Relaxed structures: P63/mmc Zr3Al3C5(0001) on Pm-3m ScF3(100)

10 cells of Zr3Al3C5(0001) on 6 of ScF3(100), with [1-100] along [011]; the film is strained by +2.3% and −1.6% in the plane and −0.1% along its normal. The learned potential PET-MAD placed the film on the substrate, for up to three pairs of terminations. DFT then relaxed up to 6 Å on each side of the interface, with the rest of the substrate held and the rest of the film rigid, and the same atoms of each slab alone.

The interface (30 Al, 50 C, 90 F, 30 Sc and 30 Zr atoms), relaxed in r2SCAN+rVV10:
230
Lattice="4.0316 4.0316 0 -12.0947 12.0947 0 0 0 48" pbc="T T F"
F 0.011 0.033 7.104
F -4.021 4.065 7.104
F -8.052 8.096 7.104
Sc 4.031 4.031 8.933
Sc -0.001 8.062 8.933
Sc -4.032 12.094 8.933
F 0.006 2.064 9.035
F -1.969 4.018 9.036
F 1.966 4.043 9.016
F -0.019 5.997 9.009
F -4.025 6.095 9.035
F -6 8.05 9.036
F -2.065 8.074 9.016
F -4.051 10.029 9.009
F -8.057 10.127 9.035
F -10.032 12.081 9.036
F -6.097 12.106 9.016
F -8.083 14.061 9.009
Sc -0.001 4.03 9.234
Sc -4.033 8.062 9.234
Sc -8.064 12.094 9.234
F 4.026 4.034 11.128
F -0.006 8.066 11.128
F -4.037 12.097 11.128
F 0.004 4.041 11.157
F -4.028 8.072 11.157
F -8.059 12.104 11.157
Sc 0 0 13.149
F 0 2.016 13.149
Sc -4.032 4.032 13.149
F -2.016 4.032 13.149
Sc 0 4.032 13.149
F 2.016 4.032 13.149
F -4.032 6.047 13.149
F 0 6.047 13.149
Sc -8.063 8.063 13.149
F -6.047 8.063 13.149
Sc -4.032 8.063 13.149
F -2.016 8.063 13.149
F -8.063 10.079 13.149
F -4.032 10.079 13.149
F -10.079 12.095 13.149
Sc -8.063 12.095 13.149
F -6.047 12.095 13.149
F -8.063 14.111 13.149
F 0 0 15.165
F -4.032 4.032 15.165
F 0 4.032 15.165
F -8.063 8.063 15.165
F -4.032 8.063 15.165
F -8.063 12.095 15.165
Sc 0 0 17.181
F 0 2.016 17.181
Sc -4.032 4.032 17.181
F -2.016 4.032 17.181
Sc 0 4.032 17.181
F 2.016 4.032 17.181
F -4.032 6.047 17.181
F 0 6.047 17.181
Sc -8.063 8.063 17.181
F -6.047 8.063 17.181
Sc -4.032 8.063 17.181
F -2.016 8.063 17.181
F -8.063 10.079 17.181
F -4.032 10.079 17.181
F -10.079 12.095 17.181
Sc -8.063 12.095 17.181
F -6.047 12.095 17.181
F -8.063 14.111 17.181
F 0 0 19.197
F -4.032 4.032 19.197
F 0 4.032 19.197
F -8.063 8.063 19.197
F -4.032 8.063 19.197
F -8.063 12.095 19.197
Sc 0 0 21.212
F 0 2.016 21.212
Sc -4.032 4.032 21.212
F -2.016 4.032 21.212
Sc 0 4.032 21.212
F 2.016 4.032 21.212
F -4.032 6.047 21.212
F 0 6.047 21.212
Sc -8.063 8.063 21.212
F -6.047 8.063 21.212
Sc -4.032 8.063 21.212
F -2.016 8.063 21.212
F -8.063 10.079 21.212
F -4.032 10.079 21.212
F -10.079 12.095 21.212
Sc -8.063 12.095 21.212
F -6.047 12.095 21.212
F -8.063 14.111 21.212
F -0.091 4.143 23.233
F -4.042 8.053 23.168
F -7.926 11.965 23.224
F -8.045 16.098 23.184
F -3.939 3.963 23.265
F -8.093 8.12 23.273
F -0.002 1.988 25.003
F 2.067 4.055 25.049
F -10.042 12.044 25.02
F -7.97 14.098 25.043
F -3.952 6.028 25.133
Sc -3.979 8.042 25.117
F -1.968 8.004 25.084
F -3.997 10.06 25.11
Sc 0.066 3.986 25.195
F -5.999 8.092 25.168
Sc -12.048 12.076 25.245
Sc -8.04 12.095 25.187
Sc -4.007 4.027 25.347
Sc -8 8.024 25.334
F 0.054 6.01 25.546
F -6.013 12.071 25.515
F -1.955 4.006 25.565
F -8.027 10.072 25.552
F 0.596 3.397 27.071
F -3.902 8.074 27.094
F -8.568 12.599 27.076
Al -8.008 16.055 28.516
Al -0.699 8.76 28.56
Al -3.206 11.268 28.582
Al 0.858 3.178 28.783
Al -3.973 7.987 28.817
Al -8.786 12.822 28.79
Al -2.328 2.381 28.881
Al -1.523 5.611 28.877
Al -9.579 9.631 28.88
Al -6.348 10.441 28.879
C 0.34 5.081 29.438
C -6.881 12.3 29.44
C -9.35 14.71 29.45
C -0.483 1.834 29.481
C -2.846 4.234 29.457
C -5.319 6.646 29.453
C -2.074 7.455 29.483
C -7.724 9.117 29.467
C -4.505 9.888 29.484
C -10.128 11.476 29.473
Zr -2.584 9.375 30.945
Zr 2.279 4.504 31.002
Zr -3.433 6.134 31.015
Zr -0.188 6.982 31.044
Zr -5.826 8.529 31.015
Zr -4.977 11.773 31.049
Zr -10.678 13.378 30.975
Zr -7.455 14.237 31.002
Zr -0.97 3.713 31.076
Zr -8.243 10.985 31.076
C -2.324 2.371 32.299
C 0.888 3.172 32.283
C -4.757 4.788 32.278
C -1.523 5.599 32.293
C -7.17 7.199 32.28
C -3.954 8.002 32.288
C -9.588 9.635 32.3
C -6.359 10.435 32.296
C -12.015 12.037 32.266
C -8.785 12.847 32.282
Zr -0.451 1.826 33.672
Zr -2.872 4.249 33.679
Zr 0.364 5.06 33.667
Zr -5.292 6.665 33.665
Zr -2.083 7.479 33.659
Zr -7.707 9.084 33.681
Zr -4.478 9.875 33.66
Zr -10.131 11.504 33.671
Zr -6.897 12.32 33.667
Zr -9.329 14.721 33.664
C -0.987 3.711 35.06
C 2.239 4.518 35.06
C -3.405 6.13 35.06
C -0.18 6.937 35.06
C -5.824 8.549 35.06
C -2.599 9.356 35.06
C -8.243 10.968 35.06
C -5.018 11.775 35.06
C -10.662 13.387 35.06
C -7.437 14.194 35.06
Zr -2.338 2.36 36.31
Zr 0.887 3.166 36.31
Zr -4.757 4.779 36.31
Zr -1.532 5.585 36.31
Zr -7.176 7.198 36.31
Zr -3.95 8.004 36.31
Zr -9.595 9.617 36.31
Zr -6.369 10.423 36.31
Zr -12.014 12.036 36.31
Zr -8.788 12.842 36.31
C -0.448 1.834 37.737
C -2.867 4.253 37.737
C 0.358 5.059 37.737
C -5.286 6.672 37.737
C -2.061 7.478 37.737
C -7.705 9.091 37.737
C -4.48 9.897 37.737
C -10.124 11.509 37.737
C -6.899 12.316 37.737
C -9.318 14.735 37.737
Al -0.989 3.713 38.613
Al 2.236 4.519 38.613
Al -3.408 6.131 38.613
Al -0.183 6.938 38.613
Al -5.827 8.55 38.613
Al -2.602 9.357 38.613
Al -8.246 10.969 38.613
Al -5.021 11.776 38.613
Al -10.665 13.388 38.613
Al -7.44 14.195 38.613
C -1.001 3.706 40.58
C 2.224 4.512 40.58
C -3.42 6.125 40.58
C -0.195 6.931 40.58
C -5.839 8.544 40.58
C -2.614 9.35 40.58
C -8.258 10.963 40.58
C -5.033 11.769 40.58
C -10.677 13.381 40.58
C -7.452 14.188 40.58
Al -0.442 1.847 40.776
Al -2.86 4.266 40.776
Al 0.365 5.072 40.776
Al -5.279 6.685 40.776
Al -2.054 7.491 40.776
Al -7.698 9.104 40.776
Al -4.473 9.91 40.776
Al -10.117 11.523 40.776
Al -6.892 12.329 40.776
Al -9.311 14.748 40.776

The strained slab of P63/mmc Zr3Al3C5(0001) alone (30 Al, 50 C and 30 Zr atoms), relaxed in r2SCAN+rVV10:
110
Lattice="4.0316 4.0316 0 -12.0947 12.0947 0 0 0 25.6" pbc="T T F"
Al -2.249 2.301 6.819
Al 0.976 3.107 6.819
Al -4.668 4.72 6.819
Al -1.443 5.526 6.819
Al -7.087 7.139 6.819
Al -3.862 7.945 6.819
Al -9.506 9.558 6.819
Al -6.281 10.364 6.819
Al -11.925 11.976 6.819
Al -8.7 12.783 6.819
C -0.38 1.751 7.322
C -2.8 4.17 7.322
C 0.426 4.977 7.322
C -5.218 6.59 7.322
C -1.992 7.395 7.322
C -7.637 9.008 7.322
C -4.412 9.814 7.322
C -10.056 11.427 7.322
C -6.831 12.233 7.322
C -9.25 14.652 7.322
Zr -0.887 3.663 9.059
Zr 2.338 4.469 9.059
Zr -3.306 6.082 9.059
Zr -0.081 6.888 9.059
Zr -5.725 8.501 9.059
Zr -2.5 9.307 9.059
Zr -8.144 10.92 9.059
Zr -4.919 11.726 9.059
Zr -10.563 13.338 9.059
Zr -7.338 14.145 9.059
C -2.243 2.307 10.261
C 0.982 3.114 10.261
C -4.662 4.726 10.261
C -1.437 5.532 10.261
C -7.081 7.145 10.261
C -3.856 7.951 10.261
C -9.5 9.564 10.261
C -6.275 10.37 10.261
C -11.919 11.983 10.261
C -8.694 12.789 10.261
Zr -0.364 1.767 11.661
Zr -2.783 4.186 11.661
Zr 0.442 4.993 11.661
Zr -5.202 6.605 11.661
Zr -1.977 7.412 11.661
Zr -7.621 9.024 11.661
Zr -4.396 9.83 11.661
Zr -10.04 11.443 11.661
Zr -6.815 12.249 11.661
Zr -9.234 14.668 11.661
C -0.899 3.651 13.047
C 2.326 4.457 13.047
C -3.318 6.07 13.047
C -0.093 6.876 13.047
C -5.737 8.489 13.047
C -2.512 9.295 13.047
C -8.156 10.908 13.047
C -4.931 11.714 13.047
C -10.575 13.327 13.047
C -7.35 14.133 13.047
Zr -2.251 2.3 14.297
Zr 0.975 3.106 14.297
Zr -4.67 4.719 14.297
Zr -1.444 5.525 14.297
Zr -7.088 7.138 14.297
Zr -3.863 7.944 14.297
Zr -9.507 9.556 14.297
Zr -6.282 10.363 14.297
Zr -11.926 11.975 14.297
Zr -8.701 12.782 14.297
C -0.361 1.773 15.724
C -2.78 4.192 15.724
C 0.445 4.998 15.724
C -5.199 6.611 15.724
C -1.974 7.417 15.724
C -7.618 9.03 15.724
C -4.393 9.836 15.724
C -10.037 11.449 15.724
C -6.812 12.255 15.724
C -9.23 14.674 15.724
Al -0.902 3.652 16.6
Al 2.323 4.458 16.6
Al -3.321 6.071 16.6
Al -0.096 6.877 16.6
Al -5.74 8.49 16.6
Al -2.515 9.296 16.6
Al -8.159 10.909 16.6
Al -4.934 11.715 16.6
Al -10.578 13.328 16.6
Al -7.353 14.134 16.6
C -0.914 3.645 18.567
C 2.311 4.452 18.567
C -3.333 6.064 18.567
C -0.108 6.87 18.567
C -5.752 8.483 18.567
C -2.527 9.289 18.567
C -8.171 10.902 18.567
C -4.946 11.708 18.567
C -10.59 13.321 18.567
C -7.364 14.127 18.567
Al -0.354 1.786 18.763
Al -2.773 4.205 18.763
Al 0.452 5.012 18.763
Al -5.192 6.624 18.763
Al -1.967 7.431 18.763
Al -7.611 9.043 18.763
Al -4.386 9.85 18.763
Al -10.03 11.462 18.763
Al -6.805 12.269 18.763
Al -9.224 14.688 18.763

The interface (30 Al, 50 C, 90 F, 30 Sc and 30 Zr atoms), relaxed in r2SCAN+rVV10:
230
Lattice="4.0316 4.0316 0 -12.0947 12.0947 0 0 0 48" pbc="T T F"
F 0.011 0.033 7.03
F -4.021 4.065 7.03
F -8.052 8.096 7.03
F 1.966 4.043 8.943
Sc 4.031 4.031 8.86
F -0.019 5.997 8.936
F -2.065 8.074 8.943
Sc -0.001 8.062 8.86
F -4.051 10.029 8.936
F -6.097 12.106 8.943
Sc -4.032 12.094 8.86
F -8.083 14.061 8.936
F 0.006 2.064 8.962
F -1.969 4.018 8.962
F -4.025 6.095 8.962
F -6 8.05 8.962
F -8.057 10.127 8.962
F -10.032 12.081 8.962
Sc -0.001 4.03 9.16
Sc -4.033 8.062 9.16
Sc -8.064 12.094 9.16
F 0.004 4.041 11.084
F 4.026 4.034 11.055
F -4.028 8.072 11.084
F -0.006 8.066 11.055
F -8.059 12.104 11.084
F -4.037 12.097 11.055
Sc 0 0 13.076
F 0 2.016 13.076
Sc -4.032 4.032 13.076
F -2.016 4.032 13.076
Sc 0 4.032 13.076
F 2.016 4.032 13.076
F -4.032 6.047 13.076
F 0 6.047 13.076
Sc -8.063 8.063 13.076
F -6.047 8.063 13.076
Sc -4.032 8.063 13.076
F -2.016 8.063 13.076
F -8.063 10.079 13.076
F -4.032 10.079 13.076
F -10.079 12.095 13.076
Sc -8.063 12.095 13.076
F -6.047 12.095 13.076
F -8.063 14.111 13.076
F 0 0 15.092
F -4.032 4.032 15.092
F 0 4.032 15.092
F -8.063 8.063 15.092
F -4.032 8.063 15.092
F -8.063 12.095 15.092
Sc 0 0 17.107
F 0 2.016 17.107
Sc -4.032 4.032 17.107
F -2.016 4.032 17.107
Sc 0 4.032 17.107
F 2.016 4.032 17.107
F -4.032 6.047 17.107
F 0 6.047 17.107
Sc -8.063 8.063 17.107
F -6.047 8.063 17.107
Sc -4.032 8.063 17.107
F -2.016 8.063 17.107
F -8.063 10.079 17.107
F -4.032 10.079 17.107
F -10.079 12.095 17.107
Sc -8.063 12.095 17.107
F -6.047 12.095 17.107
F -8.063 14.111 17.107
F 0 0 19.123
F -4.032 4.032 19.123
F 0 4.032 19.123
F -8.063 8.063 19.123
F -4.032 8.063 19.123
F -8.063 12.095 19.123
Sc 0 0 21.139
F 0 2.016 21.139
Sc -4.032 4.032 21.139
F -2.016 4.032 21.139
Sc 0 4.032 21.139
F 2.016 4.032 21.139
F -4.032 6.047 21.139
F 0 6.047 21.139
Sc -8.063 8.063 21.139
F -6.047 8.063 21.139
Sc -4.032 8.063 21.139
F -2.016 8.063 21.139
F -8.063 10.079 21.139
F -4.032 10.079 21.139
F -10.079 12.095 21.139
Sc -8.063 12.095 21.139
F -6.047 12.095 21.139
F -8.063 14.111 21.139
F 0.053 4.077 23.128
F -4.242 11.918 23.11
F -3.84 8.087 23.161
F -0.109 8.115 23.197
F -8.039 12.275 23.153
F -8.031 16.044 23.204
F -6.028 8.087 24.544
F -7.931 10.096 24.604
F -2.052 4.124 25.018
Sc -7.96 8.152 25.016
F 0.094 1.998 25.066
Sc 0.024 4.07 25.148
Sc -4.047 4.104 25.177
Sc -4.08 8.159 25.196
F -3.888 10.192 25.217
Sc -12.028 12.097 25.19
Sc -7.961 12.073 25.184
F -5.922 12.267 25.235
F 2.084 4.089 25.29
F -4.046 6.108 25.339
F 0.041 6.127 25.264
F -10.02 12.081 25.291
F -2.021 8.1 25.407
F -8.034 14.124 25.405
F -5.114 8.454 26.828
F -7.757 11.136 26.864
F -0.304 3.83 26.985
Al -5.222 8.588 28.717
Al -7.655 11.023 28.738
Al -0.391 3.758 28.822
Al 2.803 4.568 29.005
Al -2.791 6.184 28.979
Al 0.416 6.955 29.01
Al -2.018 9.397 28.968
Al -4.446 11.803 29.01
Al -10.058 13.456 28.98
Al -6.849 14.225 28.973
C -4.177 4.8 29.07
C -6.609 7.226 29.113
C -3.382 8.025 29.136
C -9.021 9.637 29.123
C -5.82 10.42 29.129
C -11.445 12.069 29.06
C -8.22 12.863 29.148
C -1.761 2.391 29.16
C 1.455 3.193 29.179
C -0.959 5.605 29.177
Al -1.742 2.409 31.117
Al 1.455 3.205 31.124
Al -4.175 4.812 31.092
Al -0.947 5.605 31.123
Al -6.581 7.251 31.091
Al -3.392 8.05 31.096
Al -8.997 9.665 31.096
Al -5.807 10.435 31.087
Al -11.434 12.071 31.089
Al -8.197 12.856 31.103
C -0.413 3.739 32.01
C 2.82 4.545 31.97
C -2.841 6.155 31.969
C 0.393 6.971 31.971
C -5.254 8.575 31.993
C -2.022 9.385 31.951
C -7.67 10.991 31.995
C -4.445 11.8 31.96
C -10.093 13.405 31.97
C -6.862 14.226 31.954
Zr 0.114 1.845 33.409
Zr -2.307 4.266 33.409
Zr 0.919 5.071 33.409
Zr -4.726 6.686 33.403
Zr -1.504 7.49 33.397
Zr -7.142 9.104 33.404
Zr -3.922 9.912 33.395
Zr -9.561 11.521 33.404
Zr -6.334 12.324 33.396
Zr -8.756 14.743 33.398
C -1.76 2.392 34.707
C 1.465 3.198 34.707
C -4.179 4.811 34.707
C -0.954 5.617 34.707
C -6.598 7.23 34.707
C -3.373 8.036 34.707
C -9.017 9.649 34.707
C -5.791 10.455 34.707
C -11.436 12.068 34.707
C -8.21 12.874 34.707
Zr -0.411 3.739 36.091
Zr 2.814 4.545 36.091
Zr -2.83 6.157 36.091
Zr 0.395 6.964 36.091
Zr -5.249 8.576 36.091
Zr -2.024 9.383 36.091
Zr -7.668 10.995 36.091
Zr -4.443 11.802 36.091
Zr -10.087 13.414 36.091
Zr -6.862 14.221 36.091
C 0.128 1.86 37.489
C -2.291 4.279 37.489
C 0.935 5.085 37.489
C -4.71 6.698 37.489
C -1.484 7.504 37.489
C -7.129 9.117 37.489
C -3.903 9.923 37.489
C -9.547 11.536 37.489
C -6.322 12.342 37.489
C -8.741 14.761 37.489
Zr -1.743 2.409 38.693
Zr 1.482 3.215 38.693
Zr -4.162 4.828 38.693
Zr -0.937 5.634 38.693
Zr -6.581 7.247 38.693
Zr -3.356 8.053 38.693
Zr -9 9.666 38.693
Zr -5.775 10.472 38.693
Zr -11.419 12.085 38.693
Zr -8.194 12.891 38.693
C -0.422 3.728 40.476
C 2.803 4.535 40.476
C -2.841 6.147 40.476
C 0.384 6.954 40.476
C -5.26 8.566 40.476
C -2.035 9.373 40.476
C -7.679 10.985 40.476
C -4.454 11.791 40.476
C -10.098 13.404 40.476
C -6.873 14.21 40.476
Al 0.13 1.862 40.908
Al -2.289 4.281 40.908
Al 0.936 5.087 40.908
Al -4.708 6.7 40.908
Al -1.482 7.506 40.908
Al -7.127 9.118 40.908
Al -3.901 9.925 40.908
Al -9.546 11.537 40.908
Al -6.32 12.344 40.908
Al -8.739 14.763 40.908

The strained slab of P63/mmc Zr3Al3C5(0001) alone (30 Al, 50 C and 30 Zr atoms), relaxed in r2SCAN+rVV10:
110
Lattice="4.0316 4.0316 0 -12.0947 12.0947 0 0 0 25.6" pbc="T T F"
Al -0.391 3.77 6.821
Al 2.834 4.576 6.821
Al -2.81 6.189 6.821
Al 0.415 6.995 6.821
Al -5.229 8.608 6.821
Al -2.004 9.414 6.821
Al -7.648 11.027 6.821
Al -4.423 11.833 6.821
Al -10.067 13.445 6.821
Al -6.842 14.252 6.821
C -1.762 2.399 7.012
C 1.464 3.206 7.012
C -4.18 4.818 7.012
C -0.955 5.625 7.012
C -6.599 7.237 7.012
C -3.374 8.044 7.012
C -9.018 9.656 7.012
C -5.793 10.463 7.012
C -11.437 12.075 7.012
C -8.212 12.882 7.012
Al -1.749 2.41 8.98
Al 1.476 3.217 8.98
Al -4.168 4.829 8.98
Al -0.943 5.636 8.98
Al -6.587 7.248 8.98
Al -3.362 8.055 8.98
Al -9.006 9.667 8.98
Al -5.781 10.473 8.98
Al -11.425 12.086 8.98
Al -8.2 12.892 8.98
C -0.406 3.753 9.858
C 2.82 4.559 9.858
C -2.825 6.172 9.858
C 0.4 6.978 9.858
C -5.244 8.591 9.858
C -2.018 9.397 9.858
C -7.663 11.01 9.858
C -4.437 11.816 9.858
C -10.081 13.429 9.858
C -6.856 14.235 9.858
Zr 0.121 1.86 11.28
Zr -2.298 4.279 11.28
Zr 0.927 5.085 11.28
Zr -4.717 6.698 11.28
Zr -1.492 7.504 11.281
Zr -7.136 9.117 11.28
Zr -3.911 9.923 11.281
Zr -9.555 11.536 11.28
Zr -6.33 12.342 11.28
Zr -8.748 14.761 11.281
C -1.751 2.407 12.588
C 1.474 3.213 12.588
C -4.17 4.826 12.588
C -0.945 5.632 12.588
C -6.589 7.245 12.588
C -3.364 8.051 12.588
C -9.008 9.664 12.588
C -5.782 10.47 12.588
C -11.427 12.082 12.588
C -8.201 12.889 12.588
Zr -0.403 3.753 13.972
Zr 2.823 4.56 13.972
Zr -2.821 6.172 13.972
Zr 0.404 6.979 13.972
Zr -5.24 8.591 13.972
Zr -2.015 9.398 13.972
Zr -7.659 11.01 13.972
Zr -4.434 11.816 13.972
Zr -10.078 13.429 13.972
Zr -6.853 14.235 13.972
C 0.137 1.875 15.37
C -2.282 4.294 15.37
C 0.944 5.1 15.37
C -4.701 6.713 15.37
C -1.475 7.519 15.37
C -7.12 9.132 15.37
C -3.894 9.938 15.37
C -9.539 11.551 15.37
C -6.313 12.357 15.37
C -8.732 14.776 15.37
Zr -1.734 2.424 16.574
Zr 1.491 3.23 16.574
Zr -4.153 4.843 16.574
Zr -0.928 5.649 16.574
Zr -6.572 7.261 16.574
Zr -3.347 8.068 16.574
Zr -8.991 9.681 16.574
Zr -5.766 10.487 16.574
Zr -11.41 12.099 16.574
Zr -8.185 12.906 16.574
C -0.414 3.743 18.357
C 2.812 4.549 18.357
C -2.833 6.162 18.357
C 0.393 6.968 18.357
C -5.252 8.581 18.357
C -2.026 9.387 18.357
C -7.67 11 18.357
C -4.445 11.806 18.357
C -10.089 13.419 18.357
C -6.864 14.225 18.357
Al 0.139 1.877 18.789
Al -2.28 4.295 18.789
Al 0.945 5.102 18.789
Al -4.699 6.714 18.789
Al -1.474 7.521 18.789
Al -7.118 9.133 18.789
Al -3.893 9.94 18.789
Al -9.537 11.552 18.789
Al -6.311 12.358 18.789
Al -8.73 14.777 18.789
